Relaxed structures from a DFT study of CF2 adsorbed on bare GaAs(110)

They can include metastable forms and reference structures, such as a clean host or a free molecule. Learned potentials proposed many of the starting structures, and made any amorphous part.

A slab (As30CF2Ga30), relaxed in r2SCAN+rVV10 with the first 24 atoms held:
63
Lattice="11.9803 0 0 0 11.2952 0 0 0 25" pbc="T T F"
As 1.997 1.584 5
As 5.99 1.583 5.001
As 9.984 1.584 5
As 1.997 7.231 5
As 5.99 7.231 5
As 9.984 7.231 5
Ga 0 0.397 5.671
Ga 3.993 0.396 5.671
Ga 7.987 0.396 5.671
Ga 0 6.044 5.671
Ga 3.993 6.044 5.671
Ga 7.987 6.044 5.671
Ga 1.996 2.787 7.159
Ga 5.99 2.787 7.159
Ga 9.984 2.787 7.159
As 0 4.211 7.239
As 3.993 4.21 7.239
As 7.987 4.21 7.239
Ga 1.997 8.434 7.158
Ga 5.99 8.434 7.159
Ga 9.984 8.434 7.158
As 0 9.858 7.238
As 3.994 9.858 7.238
As 7.987 9.858 7.238
As 1.997 1.424 9.226
As 5.986 1.424 9.229
As 9.983 1.415 9.22
Ga 0.001 5.649 9.23
Ga 7.989 5.648 9.231
Ga 3.997 5.657 9.227
As 1.995 7.087 9.234
As 5.994 7.089 9.236
As 9.984 7.084 9.235
Ga 0.003 11.284 9.238
Ga 3.99 11.286 9.235
Ga 7.982 11.283 9.24
As 0.015 4.194 11.209
As 3.994 4.221 11.211
As 7.992 4.189 11.212
As 3.982 9.864 11.241
As 11.961 9.875 11.231
Ga 2.015 2.779 11.29
Ga 5.983 2.791 11.288
Ga 10.005 2.775 11.269
Ga 1.976 8.444 11.308
Ga 5.983 8.443 11.313
Ga 9.982 8.426 11.319
As 7.987 9.862 11.251
Ga 3.984 0.415 12.801
Ga 7.975 0.424 12.799
Ga 3.987 6.048 12.786
Ga 7.97 6.017 12.775
Ga 11.979 6.019 12.778
Ga 0.079 0.251 12.974
As 2.011 1.636 13.453
As 5.98 1.609 13.457
As 9.963 1.64 13.462
As 1.981 7.225 13.459
As 5.989 7.221 13.462
As 9.972 7.178 13.452
C 11.4 10.895 14.77
F 10.472 10.024 15.031
F 11.694 0.22 15.875
